Relaxed point defects in K2CaCu2Ge2Se6 (C2)

Each is one defect in a periodic cell, named by the atoms that it adds and removes. Nearby atoms may have rearranged, and its site needn't be the most stable one. Unless it was free, the lattice is the bulk crystal's, which may come from another functional.

Ge in place of one Ca atom (Ca3Cu8Ge9K8Se24, charge -1, atomic moments summing to 0.7 μB), relaxed in r2SCAN:
52
Lattice="0 11.9283 0 -5.7449 5.9642 8.6772 8.0209 5.9642 8.6503" pbc="T T T"
Ge 0.007 11.884 0.969
Cu 0.034 7.96 1.412
Se 1.098 1.973 1.703
Se 1.162 9.99 1.903
Se 1.159 5.948 2.003
K 2.27 3.859 4.307
K 2.304 8.006 4.311
K -1.169 9.812 4.316
K -1.106 13.88 4.294
Se -3.288 5.85 6.674
Se 3.444 5.919 6.72
Se 3.317 10.002 6.719
Se -0.061 11.809 6.733
Se 0.002 15.858 6.748
Se 0.086 7.892 6.793
Se -3.492 9.855 6.821
Se -3.434 13.784 6.789
Se 3.426 13.841 6.808
Cu -2.235 7.889 7.219
Cu 4.468 8 7.28
Cu 1.11 13.816 7.254
Ge 1.174 5.887 7.444
Ge 4.592 11.868 7.448
Ge -2.327 11.813 7.49
Ge 7.941 9.818 8.631
Ca -2.326 15.852 8.649
Ca 1.135 9.9 8.713
Ca 4.618 15.844 8.664
Ge 4.606 11.846 9.874
Ge -2.348 11.866 9.913
Ge 1.127 17.809 9.872
Cu -2.301 7.919 10.026
Cu 4.607 7.884 10.052
Cu 1.174 13.833 10.096
Se 5.783 9.885 10.539
Se -1.151 13.835 10.529
Se 2.288 7.841 10.55
Se -1.146 9.927 10.619
Se 5.725 13.816 10.574
Se 2.307 15.866 10.593
Se -1.147 17.83 10.598
Se 5.808 17.816 10.553
Se 2.347 11.836 10.662
K 3.44 9.785 13.04
K -0.041 15.779 13.006
K -0.035 19.841 12.999
K 3.391 13.895 13.081
Se 1.1 17.747 15.387
Se 1.069 21.657 15.427
Se 1.059 14.111 15.642
Ge 2.273 11.875 15.816
Cu 2.276 19.719 15.921

Ge in place of one Cu atom (Ca4Cu7Ge9K8Se24, charge +1), loosely relaxed in r2SCAN:
52
Lattice="0 11.9283 0 -5.7449 5.9642 8.6772 8.0209 5.9642 8.6503" pbc="T T T"
Ge 0.037 7.876 0.777
Ge -0.017 11.878 1.19
Se 1.176 1.871 1.9
Se 1.155 9.895 1.948
Se 1.202 5.874 1.995
K -1.098 13.941 4.331
K 2.361 3.824 4.369
K 2.318 7.952 4.369
K -1.13 9.837 4.381
Se -3.45 5.88 6.723
Se 3.431 5.908 6.713
Se -3.453 9.924 6.745
Se 0.006 11.864 6.724
Se 0.023 15.895 6.737
Se 0.016 7.881 6.802
Se 3.442 9.918 6.756
Se 3.488 13.84 6.793
Se -3.357 13.855 6.753
Cu -2.309 7.901 7.251
Cu 4.598 7.909 7.255
Cu 1.163 13.877 7.261
Ge -2.264 11.86 7.433
Ge 4.625 11.863 7.416
Ge 1.172 5.917 7.46
Ca -5.712 9.813 8.662
Ca 1.168 9.894 8.675
Ca -2.216 15.878 8.659
Ca 4.549 15.891 8.66
Ge 4.596 11.832 9.84
Ge -2.265 11.855 9.856
Ge 1.152 17.834 9.882
Cu -2.258 7.881 10.067
Cu 4.611 7.889 10.062
Cu 1.168 13.868 10.051
Se -1.151 13.821 10.546
Se 2.297 7.871 10.554
Se -1.132 9.907 10.58
Se 5.775 9.904 10.555
Se 2.354 11.877 10.614
Se 5.76 13.81 10.604
Se 2.309 15.881 10.592
Se -1.109 17.81 10.637
Se 5.767 17.812 10.622
K 3.459 9.826 12.97
K 3.425 13.935 13.016
K -0.025 15.734 12.983
K 0.005 19.861 12.98
Se 1.135 17.751 15.319
Se 1.164 13.807 15.442
Se 1.104 21.842 15.389
Cu 2.303 19.794 15.743
Ge 2.31 11.839 16.094

Ge in place of one Cu atom (Ca4Cu7Ge9K8Se24, charge -1), loosely relaxed in r2SCAN:
52
Lattice="0 11.9283 0 -5.7449 5.9642 8.6772 8.0209 5.9642 8.6503" pbc="T T T"
Ge 0.137 7.634 0.774
Ge 0.169 12.002 1.75
Se 1.248 2.366 1.757
Se 1.14 9.437 1.867
Se 1.256 5.677 1.966
K -1.117 9.923 4.226
K -1.081 13.972 4.242
K 2.307 7.817 4.334
K 2.404 3.819 4.403
Se -3.422 9.937 6.64
Se 3.427 9.907 6.717
Se 0.014 11.863 6.655
Se -3.377 13.826 6.7
Se -3.48 5.891 6.827
Se 3.413 5.906 6.753
Se 0.007 7.877 6.77
Se 3.468 13.868 6.832
Se -0.021 15.895 6.752
Cu 1.134 13.881 7.234
Cu -2.318 7.914 7.261
Cu 4.619 7.911 7.296
Ge -2.254 11.856 7.382
Ge 4.618 11.862 7.366
Ge 1.145 5.914 7.479
Ca 1.175 9.897 8.611
Ca -2.328 15.842 8.682
Ca 4.667 15.936 8.719
Ge -2.236 11.821 9.818
Ge 4.623 11.859 9.802
Ge 1.101 17.832 9.91
Cu 1.193 13.863 10.03
Cu -2.205 7.954 10.093
Cu 4.466 7.97 10.066
Se 5.753 9.917 10.494
Se 2.369 11.867 10.547
Se -1.122 13.801 10.487
Se 2.168 7.921 10.578
Se -0.994 9.966 10.578
Se 5.79 13.771 10.622
Se 2.303 15.88 10.587
Se 5.633 17.932 10.571
Se -1.169 17.818 10.653
K 3.442 9.884 13.022
K 3.429 13.852 13.044
K -0.052 15.625 12.954
K -0.03 19.957 13.03
Se 1.059 17.746 15.099
Se 1.18 13.727 15.475
Se 1.191 21.866 15.501
Cu 2.262 19.728 15.774
Ge 2.347 11.859 16.516
Ca 2.248 15.875 17.14

Ge in place of one Cu atom (Ca4Cu7Ge9K8Se24, charge -3), loosely relaxed in r2SCAN:
52
Lattice="0 11.9283 0 -5.7449 5.9642 8.6772 8.0209 5.9642 8.6503" pbc="T T T"
Ge -0.162 7.506 0.73
Se 1.082 2.434 1.662
Se 0.918 9.339 1.762
Ge 0.205 12.005 1.762
Se 1.175 5.688 2.017
K -1.17 9.922 4.238
K -1.102 13.987 4.227
K 2.387 3.743 4.412
K 2.232 7.899 4.361
Se 3.403 5.872 6.743
Se 3.486 9.956 6.678
Se 0.043 11.881 6.719
Se -3.494 5.911 6.836
Se -3.39 9.915 6.75
Se -3.315 13.848 6.762
Se 3.615 13.801 6.813
Se -0.008 15.859 6.808
Se 0.05 7.928 6.852
Cu 1.28 13.875 7.249
Cu -2.268 7.893 7.307
Cu 4.553 7.922 7.251
Ge 5.065 11.799 7.361
Ge -2.237 11.858 7.436
Ge 1.141 5.913 7.487
Ca 7.756 10.16 8.374
Ca 1.354 10.054 8.711
Ca 4.632 15.848 8.724
Ca -2.414 15.867 8.724
Ge 4.243 11.835 9.822
Ge -2.325 11.825 9.86
Ge 1.074 17.844 9.917
Cu -2.367 7.962 10.083
Cu 4.53 7.98 10.094
Cu 1.077 13.822 10.2
Se -1.074 9.94 10.523
Se -1.268 13.834 10.525
Se 2.236 15.848 10.542
Se 2.207 7.91 10.55
Se 5.661 9.983 10.619
Se -1.226 17.863 10.638
Se 5.676 17.898 10.552
Se 5.658 13.752 10.692
Se 2.048 11.868 11.081
K -0.115 15.585 12.933
K -0.021 20.041 12.987
K 3.442 9.821 13.099
K 3.358 13.988 13.132
Se 1.488 17.731 14.436
Se 1.139 13.734 15.554
Se 1.221 21.802 15.591
Cu 2.299 19.572 15.692
Ge 2.327 11.855 16.554

Ge in place of one Cu atom (Ca4Cu7Ge9K8Se24, charge +2, atomic moments summing to 0.8 μB), relaxed in r2SCAN:
52
Lattice="0 11.9283 0 -5.7449 5.9642 8.6772 8.0209 5.9642 8.6503" pbc="T T T"
Ge 0.035 7.885 0.818
Ge -0.034 11.877 1.175
Se 1.19 1.847 1.897
Se 1.135 9.86 1.913
Se 1.187 5.935 1.95
K -1.1 13.936 4.332
K 2.335 3.833 4.363
K 2.328 7.959 4.377
K -1.131 9.832 4.388
Se -3.449 5.879 6.715
Se 3.429 5.909 6.708
Se 0.011 11.868 6.729
Se 0.028 15.881 6.742
Se 0.013 7.87 6.804
Se -3.447 9.916 6.764
Se 3.433 9.923 6.75
Se 3.489 13.844 6.798
Se -3.376 13.85 6.781
Cu -2.306 7.892 7.257
Cu 4.58 7.913 7.262
Cu 1.172 13.871 7.277
Ge -2.262 11.858 7.422
Ge 4.618 11.863 7.404
Ge 1.172 5.908 7.461
Ca -5.715 9.787 8.661
Ca 1.16 9.881 8.678
Ca -2.201 15.896 8.65
Ca 4.539 15.905 8.658
Ge 4.61 11.808 9.822
Ge -2.253 11.885 9.839
Ge 1.156 17.83 9.881
Cu -2.247 7.892 10.042
Cu 1.173 13.869 10.036
Cu 4.609 7.877 10.062
Se 5.777 9.888 10.548
Se -1.139 13.839 10.541
Se 2.301 7.866 10.559
Se -1.157 9.931 10.589
Se 2.371 11.894 10.606
Se 5.8 13.791 10.571
Se 2.313 15.876 10.595
Se -1.108 17.823 10.636
Se 5.766 17.806 10.629
K 3.463 9.831 12.963
K 3.431 13.94 13.019
K -0.018 15.748 12.991
K -0.009 19.873 12.977
Se 1.137 17.756 15.348
Se 1.146 13.797 15.437
Se 1.113 21.829 15.417
Cu 2.295 19.785 15.806
Ge 2.315 11.843 16.082

Ge in place of one Cu atom (Ca4Cu7Ge9K8Se24, charge -2, atomic moments summing to 0.7 μB), loosely relaxed in r2SCAN:
52
Lattice="0 11.9283 0 -5.7449 5.9642 8.6772 8.0209 5.9642 8.6503" pbc="T T T"
Ge -0.013 7.582 0.767
Se 1.169 2.404 1.703
Se 1.039 9.394 1.833
Ge 0.185 12.005 1.773
Se 1.212 5.684 1.99
K -1.087 13.967 4.25
K -1.117 9.926 4.263
K 2.363 3.79 4.41
K 2.255 7.82 4.352
Se -3.414 9.924 6.687
Se 3.393 9.915 6.679
Se 0.005 11.875 6.706
Se -3.351 13.85 6.742
Se -3.52 5.9 6.841
Se 3.388 5.877 6.768
Se -0.003 7.892 6.828
Se 3.454 13.87 6.849
Se -0.073 15.914 6.767
Cu 1.122 13.912 7.248
Cu -2.325 7.898 7.306
Cu 4.545 7.923 7.266
Ge 4.786 11.85 7.296
Ge -2.267 11.859 7.413
Ge 1.123 5.911 7.498
Ca 1.222 9.943 8.659
Ca -2.379 15.869 8.712
Ca 4.632 15.887 8.747
Ge -2.284 11.827 9.842
Ge 4.493 11.858 9.805
Ge 1.082 17.841 9.929
Cu -2.281 7.956 10.114
Cu 4.496 7.971 10.096
Cu 1.136 13.835 10.085
Se -1.19 13.82 10.499
Se 2.182 7.915 10.583
Se 5.725 9.942 10.557
Se -1.042 9.961 10.578
Se 2.252 15.866 10.587
Se 5.651 17.91 10.587
Se 5.749 13.769 10.696
Se -1.199 17.841 10.668
Se 2.235 11.856 10.755
K -0.109 15.597 12.945
K -0.049 20.004 13.042
K 3.433 9.851 13.062
K 3.373 13.905 13.088
Se 1.319 17.714 14.75
Se 1.124 13.726 15.531
Se 1.191 21.832 15.566
Cu 2.279 19.654 15.744
Ge 2.31 11.86 16.554
Ca 2.143 15.988 17.094

Ge in place of one Se atom (Ca4Cu8Ge9K8Se23, charge +2), loosely relaxed in r2SCAN:
52
Lattice="0 11.9283 0 -5.7449 5.9642 8.6772 8.0209 5.9642 8.6503" pbc="T T T"
Ge 0.032 11.851 1.226
Cu 0.074 7.945 1.469
Se 1.283 9.95 1.949
Se 1.032 1.928 1.99
Se 1.204 5.904 1.967
K 2.257 3.784 4.344
K 2.312 7.925 4.362
K -1.12 9.773 4.363
K -1.175 13.905 4.39
Se -3.545 5.642 6.566
Se 3.522 5.821 6.617
Se 0.001 11.764 6.701
Se -3.516 13.555 6.654
Se 3.435 9.878 6.772
Se 3.439 13.797 6.83
Se -0.002 15.837 6.824
Se 0.051 7.787 7.135
Se -3.421 9.683 7.092
Cu -2.369 7.542 7.171
Cu 4.572 7.855 7.302
Cu 1.117 13.795 7.261
Ge 1.358 5.724 7.527
Ge -2.226 11.756 7.49
Ge 4.588 11.833 7.497
Ca -2.483 15.552 8.465
Ca 7.839 9.89 8.741
Ca 4.549 15.83 8.744
Ca 1.293 10.028 8.757
Ge -1.219 7.11 9.281
Cu -2.951 8.748 9.336
Ge -2.292 11.908 9.905
Ge 4.599 11.887 9.929
Ge 1.175 17.946 9.916
Cu 4.774 7.903 10.08
Cu 1.212 13.937 10.071
Se 2.45 7.924 10.474
Se -1.117 13.868 10.547
Se -1.131 9.837 10.557
Se 5.766 13.845 10.581
Se 5.805 17.772 10.636
Se 5.741 9.972 10.73
Se 2.339 11.947 10.693
Se 2.232 15.96 10.731
K 3.309 9.718 12.96
K 3.441 13.939 13.04
K -0.011 15.681 13.097
K 0.03 19.902 13.059
Se 1.082 17.774 15.381
Se 1.155 13.781 15.501
Se 1.103 21.758 15.528
Cu 2.252 19.756 16.007
Ge 2.273 11.796 16.133

Ge in place of one Se atom (Ca4Cu8Ge9K8Se23, charge +4), loosely relaxed in r2SCAN:
52
Lattice="0 11.9283 0 -5.7449 5.9642 8.6772 8.0209 5.9642 8.6503" pbc="T T T"
Ge -0.191 8.94 0.637
Ge -0.187 11.938 1.248
Se 1.201 5.812 2.054
Se 1.288 1.546 2.179
K 2.233 7.987 4.326
K 2.416 3.872 4.359
K -1.139 9.967 4.395
K -1.115 14.04 4.375
Se 3.461 6.011 6.666
Se -3.442 10.008 6.733
Se 3.424 9.956 6.732
Se 3.496 13.896 6.747
Se 0.108 15.982 6.692
Se 0.025 7.954 6.806
Se 0.025 11.952 6.756
Se -3.391 5.933 6.868
Se -3.284 13.953 6.867
Cu -2.291 7.998 7.284
Cu 4.601 7.995 7.267
Cu 1.18 13.954 7.279
Ge 1.214 6.012 7.449
Ge 4.53 11.914 7.423
Ge -2.228 11.905 7.485
Ca 1.147 9.948 8.692
Ca -1.945 15.898 8.676
Ca 4.338 15.987 8.652
Ca -5.424 9.57 8.838
Cu 7.39 12.438 9.34
Ge 4.444 11.892 9.823
Ge -2.305 11.861 9.891
Ge 1.215 17.888 9.882
Cu -2.27 7.848 10.028
Cu 4.622 8.152 9.968
Cu 1.085 13.931 10.069
Se -1.172 9.871 10.533
Se 5.763 13.95 10.455
Se 2.365 7.927 10.587
Se 5.843 10.113 10.571
Se -1.216 13.827 10.641
Se 2.277 15.905 10.641
Se 5.629 17.98 10.611
Se 2.281 11.956 10.714
Se -1.021 17.868 10.687
K 3.554 9.9 13.022
K 0.015 15.778 13.035
K 0.075 19.937 13.019
K 3.474 13.989 13.062
Se 1.167 13.848 15.521
Se 1.174 17.736 15.705
Se 1.155 21.784 15.717
Cu 2.472 19.682 15.856
Ge 2.377 11.927 16.159

Ge in place of one Se atom (Ca4Cu8Ge9K8Se23, charge -2), loosely relaxed in r2SCAN:
52
Lattice="0 11.9283 0 -5.7449 5.9642 8.6772 8.0209 5.9642 8.6503" pbc="T T T"
Cu -0.073 7.689 1.341
Ge 0.116 11.84 1.271
Se 1.074 9.677 1.746
Se 1.25 5.85 1.994
Ge 1.461 1.668 2.224
K -1.071 9.746 4.318
K 2.372 3.912 4.435
K 2.299 7.947 4.353
K -1.115 13.858 4.366
Se -3.524 5.877 6.594
Se 3.44 9.897 6.698
Se -3.435 9.984 6.678
Se 0.003 11.826 6.736
Se 3.36 5.893 6.836
Se 3.489 13.782 6.812
Se -3.404 13.888 6.817
Se -0.004 15.864 6.789
Se -0.037 7.8 6.877
Cu -2.407 7.892 7.262
Cu 4.569 7.881 7.3
Cu 1.155 13.851 7.267
Ge 4.633 11.807 7.463
Ge -2.261 11.91 7.465
Ge 1.115 5.849 7.752
Ca 1.175 9.794 8.665
Ca 4.657 15.804 8.655
Ca -2.319 16.073 8.705
Ca -5.517 9.719 8.757
Cu -2.41 8.473 9.761
Ge 4.606 11.729 9.884
Ge -2.245 12.002 9.894
Cu 4.586 7.746 10.099
Cu 1.272 13.822 10.116
Ge 0.92 17.673 10.242
Se 2.275 7.805 10.53
Se 5.807 9.761 10.524
Se -1.078 13.993 10.495
Se 2.336 11.743 10.6
Se 5.698 13.692 10.584
Se 2.499 15.775 10.582
Se 5.816 17.704 10.604
Se -1.014 10.143 10.65
Se -2.037 18.23 10.759
K 3.426 9.695 12.937
K -0.091 19.766 12.897
K 3.393 13.865 12.985
K 0.039 15.846 12.973
Se 1.077 21.803 15.273
Se 1.171 17.754 15.45
Se 1.15 13.815 15.477
Cu 2.264 19.826 15.877
Ge 2.261 11.791 16.142

Ge in place of one Se atom (Ca4Cu8Ge9K8Se23, charge -4), loosely relaxed in r2SCAN:
52
Lattice="0 11.9283 0 -5.7449 5.9642 8.6772 8.0209 5.9642 8.6503" pbc="T T T"
Ge 0.053 11.791 1.325
Se 0.891 2.083 1.768
Se 1.359 5.934 1.962
Ge 1.496 10.073 2.239
K -1.266 9.68 4.182
K 2.327 3.823 4.339
K -1.214 13.924 4.333
K 2.314 7.878 4.458
Se -0.068 11.809 6.628
Se -3.544 5.882 6.669
Se -3.516 9.898 6.706
Se 0.008 15.877 6.695
Se 3.349 5.911 6.813
Se 3.424 10.019 6.808
Se 3.434 13.855 6.802
Se -0.02 7.788 6.851
Se -3.65 13.767 7.051
Cu -2.363 7.872 7.19
Cu 1.098 13.814 7.216
Cu 4.478 7.957 7.364
Ge -2.301 11.812 7.467
Ge 1.121 5.849 7.761
Ge 4.57 11.948 7.766
Ca 7.92 10.097 8.64
Ca -2.224 15.844 8.574
Ca 4.771 15.887 8.576
Ca 1.201 9.793 8.668
Cu -4.601 14.17 9.426
Se 6.758 14.252 9.828
Ge -2.177 11.716 9.896
Cu 4.795 8.109 10.06
Cu 1.258 13.776 10.123
Cu -2.531 7.766 10.281
Ge 4.609 12.268 10.307
Ge 1.074 17.734 10.298
Se 2.47 7.828 10.447
Se -1.127 9.646 10.505
Se -1.071 13.736 10.503
Se 2.529 15.716 10.513
Se 2.11 11.652 10.617
Se 5.728 17.917 10.569
Se 5.844 10.114 10.674
Se -2.1 17.47 10.915
K 3.442 9.748 12.918
K -0.092 15.814 12.945
K -0.077 19.704 12.915
K 3.178 13.751 12.999
Se 1.028 22.056 15.024
Se 0.979 17.88 15.326
Se 1.07 13.952 15.505
Ge 2.195 11.909 16.163
Cu 1.763 20.032 16.168

Ge in place of one Se atom (Ca4Cu8Ge9K8Se23, charge +1, atomic moments summing to 0.6 μB), loosely relaxed in r2SCAN:
52
Lattice="0 11.9283 0 -5.7449 5.9642 8.6772 8.0209 5.9642 8.6503" pbc="T T T"
Ge 0.055 11.863 1.205
Cu 0.026 7.969 1.445
Se 1.104 1.922 1.947
Se 1.267 9.945 1.914
Se 1.185 5.973 1.986
K 2.254 3.81 4.312
K 2.292 7.952 4.392
K -1.138 9.76 4.39
K -1.142 13.866 4.36
Se -3.595 5.691 6.472
Se 3.538 5.815 6.582
Se -0.014 11.751 6.737
Se -3.489 13.606 6.658
Se 0.039 15.787 6.748
Se 3.399 9.883 6.809
Se 3.459 13.792 6.814
Se 0.019 7.694 7.148
Cu -2.369 7.532 7.182
Se -3.367 9.695 7.174
Cu 4.547 7.856 7.292
Cu 1.144 13.761 7.255
Ge 1.372 5.677 7.508
Ge 4.589 11.829 7.506
Ge -2.237 11.801 7.555
Ca -2.42 15.689 8.43
Ca 4.543 15.843 8.729
Ca 7.925 9.905 8.769
Ca 1.184 9.955 8.79
Ge -1.3 6.646 9.257
Cu -2.66 8.66 9.45
Ge 4.586 11.883 9.934
Ge 1.141 17.884 9.9
Ge -2.288 12.02 9.97
Cu 4.754 7.896 10.068
Cu 1.198 13.931 10.133
Se 2.424 7.878 10.46
Se -1.139 14.017 10.54
Se 5.727 13.859 10.584
Se 5.824 17.78 10.617
Se 5.75 9.963 10.711
Se -1.155 10.064 10.687
Se 2.319 11.921 10.682
Se 2.273 15.948 10.743
K 3.306 9.686 12.926
K -0.013 19.885 12.978
K 3.406 13.979 13.06
K -0.016 15.706 13.112
Se 1.089 17.778 15.395
Se 1.137 13.818 15.531
Se 1.075 21.779 15.484
Cu 2.256 19.788 15.942
Ge 2.256 11.809 16.106

Ge in place of one Se atom (Ca4Cu8Ge9K8Se23, charge +3, atomic moments summing to 0.7 μB), loosely relaxed in r2SCAN:
52
Lattice="0 11.9283 0 -5.7449 5.9642 8.6772 8.0209 5.9642 8.6503" pbc="T T T"
Ge -0.105 9.016 0.599
Ge -0.182 11.769 1.249
Se 1.203 5.755 2.083
Se 1.248 1.504 2.158
K 2.232 7.983 4.327
K -1.092 14.007 4.343
K 2.428 3.809 4.355
K -1.212 9.984 4.398
Se 3.466 6.004 6.663
Se 0.119 15.976 6.675
Se -3.419 5.944 6.834
Se 0.03 7.96 6.8
Se -3.469 9.988 6.782
Se 3.453 9.969 6.755
Se 0.021 11.929 6.765
Se -3.237 13.933 6.782
Se 3.502 13.889 6.795
Cu -2.285 7.989 7.293
Cu 4.616 7.985 7.269
Cu 1.174 13.939 7.285
Ge 1.218 6.012 7.438
Ge -2.237 11.892 7.49
Ge 4.572 11.916 7.467
Ca -1.972 15.904 8.615
Ca 1.166 9.951 8.689
Ca 4.371 15.998 8.676
Ca -5.499 9.561 8.894
Cu 7.513 12.553 9.306
Ge -2.318 11.85 9.901
Ge 4.502 11.917 9.87
Ge 1.189 17.885 9.871
Cu 4.591 8.142 9.994
Cu -2.308 7.86 10.065
Cu 1.07 13.922 10.091
Se -1.157 9.871 10.534
Se 5.8 13.973 10.472
Se 2.319 7.927 10.589
Se 5.808 10.078 10.625
Se -1.243 13.845 10.615
Se 2.261 15.908 10.627
Se 5.607 17.985 10.584
Se 2.3 11.961 10.705
Se -1.052 17.851 10.658
K 3.506 9.908 13.037
K 3.475 14.003 13.044
K 0.001 15.79 13.022
K 0.054 19.904 13.04
Se 1.179 13.899 15.468
Se 1.217 17.764 15.723
Se 1.154 21.825 15.702
Cu 2.514 19.735 15.822
Ge 2.354 11.994 16.177

Ge in place of one Se atom (Ca4Cu8Ge9K8Se23, charge -1, atomic moments summing to 0.5 μB), relaxed in r2SCAN:
52
Lattice="0 11.9283 0 -5.7449 5.9642 8.6772 8.0209 5.9642 8.6503" pbc="T T T"
Ca 0.003 3.993 0.023
Ge 0.094 11.829 1.261
Cu -0.052 7.787 1.402
Se 1.143 9.75 1.851
Ge 1.458 1.794 2.027
Se 1.254 5.924 1.991
K 2.362 7.922 4.394
K -1.094 9.672 4.41
K -1.107 13.895 4.375
K 2.346 3.995 4.455
Se -3.58 5.74 6.49
Se 3.438 9.886 6.727
Se -0.005 11.799 6.738
Se -3.443 13.779 6.732
Se 0.076 7.708 6.828
Se 3.471 13.791 6.795
Se 0.026 15.838 6.793
Se 3.439 5.853 6.878
Se -3.257 9.75 7.145
Cu 4.584 7.878 7.332
Cu 1.151 13.817 7.256
Ge 4.603 11.82 7.456
Ge -2.241 11.894 7.535
Cu -2.098 7.194 7.642
Ge 1.194 5.797 7.764
Ca -2.374 15.94 8.567
Ca 1.145 9.77 8.686
Ca 4.65 15.787 8.704
Cu -2.552 8.948 9.308
Ge 4.582 11.749 9.884
Ge -2.22 12.111 9.946
Cu 4.586 7.725 10.101
Cu 1.291 13.858 10.148
Se -2.181 18.565 10.104
Ge 0.924 17.636 10.243
Se 2.264 7.765 10.521
Se 5.757 9.772 10.543
Se -1.056 14.1 10.516
Se 2.317 11.766 10.599
Se 5.705 13.697 10.594
Se -1.067 10.214 10.713
Se 2.518 15.807 10.66
Se 5.832 17.704 10.664
K -0.194 19.73 12.794
K 3.33 9.645 12.898
K 0.119 15.731 13.045
K 3.454 13.893 13.053
Se 1.054 21.801 15.337
Se 1.122 17.805 15.362
Se 1.17 13.826 15.528
Cu 2.26 19.838 15.879
Ge 2.263 11.779 16.138

Ge in place of one Se atom (Ca4Cu8Ge9K8Se23, charge -3, atomic moments summing to 0.6 μB), loosely relaxed in r2SCAN:
52
Lattice="0 11.9283 0 -5.7449 5.9642 8.6772 8.0209 5.9642 8.6503" pbc="T T T"
Ge 0.017 11.837 1.336
Se 0.878 2.099 1.811
Se 1.368 5.901 1.97
Ge 1.47 10.086 2.236
K -1.255 9.718 4.223
K 2.357 3.819 4.344
K -1.242 13.955 4.363
K 2.309 7.854 4.466
Se -0.063 11.813 6.635
Se -3.534 5.883 6.696
Se -3.511 9.885 6.713
Se 0.035 15.893 6.678
Se 3.359 5.911 6.826
Se -0.007 7.803 6.85
Se 3.42 9.995 6.778
Se 3.433 13.847 6.787
Se -3.66 13.741 7.092
Cu -2.344 7.873 7.204
Cu 1.097 13.821 7.202
Cu 4.488 7.952 7.369
Ge -2.294 11.787 7.474
Ge 4.567 11.924 7.687
Ge 1.129 5.867 7.757
Ca -2.179 15.795 8.522
Ca 7.926 10.085 8.634
Ca 4.728 15.886 8.595
Ca 1.217 9.797 8.665
Cu -4.627 14.094 9.456
Ge -2.169 11.688 9.896
Se 6.766 14.252 9.871
Cu 4.789 8.131 10.069
Cu 1.236 13.78 10.113
Cu -2.546 7.777 10.231
Ge 4.626 12.259 10.187
Ge 1.052 17.756 10.288
Se 2.461 7.839 10.47
Se -1.111 9.635 10.5
Se -1.087 13.715 10.514
Se 2.491 15.731 10.524
Se 2.19 11.695 10.607
Se 5.706 17.932 10.583
Se 5.83 10.15 10.671
Se -2.144 17.45 10.81
K 3.428 9.75 12.947
K -0.099 15.811 12.922
K -0.059 19.729 12.921
K 3.222 13.771 13.002
Se 1.033 22.06 15.092
Se 0.991 17.871 15.309
Se 1.081 13.94 15.518
Ge 2.217 11.919 16.181
Cu 1.716 20.016 16.182

Se in place of one K atom (Ca4Cu8Ge8K7Se25, charge +1), relaxed in r2SCAN:
52
Lattice="0 11.9283 0 -5.7449 5.9642 8.6772 8.0209 5.9642 8.6503" pbc="T T T"
Cu 0.447 7.959 1.202
Ge 0.155 11.869 1.152
Se 1.141 1.941 1.895
Se 1.326 10.014 1.92
Se 1.194 5.868 1.956
K 2.291 3.888 4.36
K 1.957 8.132 4.409
K -1.084 13.713 4.412
Se -3.468 5.856 6.685
Se 3.347 5.936 6.688
Se -0.019 15.887 6.709
Se -3.461 9.926 6.779
Se 0.017 11.811 6.804
Se -3.409 13.791 6.847
Se 3.397 13.799 6.822
Se -0.085 7.889 6.888
Se 3.417 9.898 6.893
Cu -2.4 7.888 7.279
Cu 4.554 7.871 7.275
Cu 1.066 13.863 7.322
Ge 1.085 5.929 7.46
Ge -2.244 11.812 7.496
Ge 4.59 11.874 7.489
Ca -2.226 15.833 8.648
Ca 4.458 15.881 8.554
Ca -5.696 9.894 8.667
Ca 1.099 9.856 8.757
Cu 4.434 8.152 9.913
Ge -2.284 11.834 9.914
Ge 4.512 11.849 9.935
Ge 1.093 17.778 9.876
Cu -2.27 7.886 10.115
Cu 1.078 13.816 10.124
Se 6.105 13.942 10.368
Se 5.775 17.824 10.529
Se 2.246 7.79 10.639
Se 5.788 9.933 10.627
Se -1.222 13.814 10.636
Se 2.256 15.827 10.562
Se -1.139 9.897 10.682
Se -1.147 17.785 10.66
Se 2.306 11.867 10.753
Se 5.839 15.8 11.871
K 3.464 9.732 13.048
K -0.077 15.722 13.044
K 3.424 13.981 13.075
K -0.062 19.848 13.054
Se 1.093 17.79 15.416
Se 1.121 13.809 15.519
Se 1.112 21.8 15.462
Cu 2.293 19.786 15.904
Ge 2.303 11.828 16.071

Se in place of one K atom (Ca4Cu8Ge8K7Se25, charge -1), loosely relaxed in r2SCAN:
52
Lattice="0 11.9283 0 -5.7449 5.9642 8.6772 8.0209 5.9642 8.6503" pbc="T T T"
Ge 0.147 11.776 1.114
Cu 0.103 7.83 1.302
Se 1.308 9.826 1.707
Se 1.214 1.83 1.857
Se 1.196 5.829 1.913
K 2.401 4.073 4.355
K -1.03 13.756 4.372
K 0.213 9.574 4.606
Se -3.412 5.832 6.658
Se 3.496 13.727 6.676
Se 0.082 15.91 6.675
Se 3.505 5.88 6.831
Se 3.403 9.826 6.757
Se -3.329 9.891 6.773
Se -3.378 13.792 6.845
Se 0.108 11.884 6.933
Se 0.016 7.825 7.121
Cu -2.322 7.823 7.348
Cu 4.664 7.889 7.26
Cu 1.218 13.934 7.32
Ge 4.617 11.756 7.413
Ge 1.247 5.872 7.538
Ge -2.199 11.837 7.505
Ca -5.649 9.841 8.63
Ca 4.583 15.654 8.587
Ca -2.135 15.814 8.606
Ca 1.248 9.851 8.843
Ge 4.684 11.805 9.844
Ge -2.287 11.811 9.909
Ge 1.201 17.688 9.94
Cu 4.598 7.919 10.046
Cu 1.144 13.688 10.04
Cu -2.199 7.828 10.104
Se 5.78 17.777 10.332
Se 5.851 9.841 10.54
Se -1.153 13.77 10.541
Se 5.834 13.759 10.488
Se 2.314 15.689 10.525
Se -1.099 9.87 10.646
Se 2.337 7.734 10.655
Se 2.459 11.805 10.712
Se -1.068 17.724 10.667
Se 5.391 16.989 12.585
K 3.735 14.071 12.947
K 3.556 9.699 13.002
K -0.148 15.539 12.98
K 0.031 19.79 12.984
Se 1.128 17.698 15.305
Se 1.229 13.789 15.399
Se 1.161 21.764 15.355
Cu 2.288 19.715 15.869
Ge 2.342 11.794 16.024
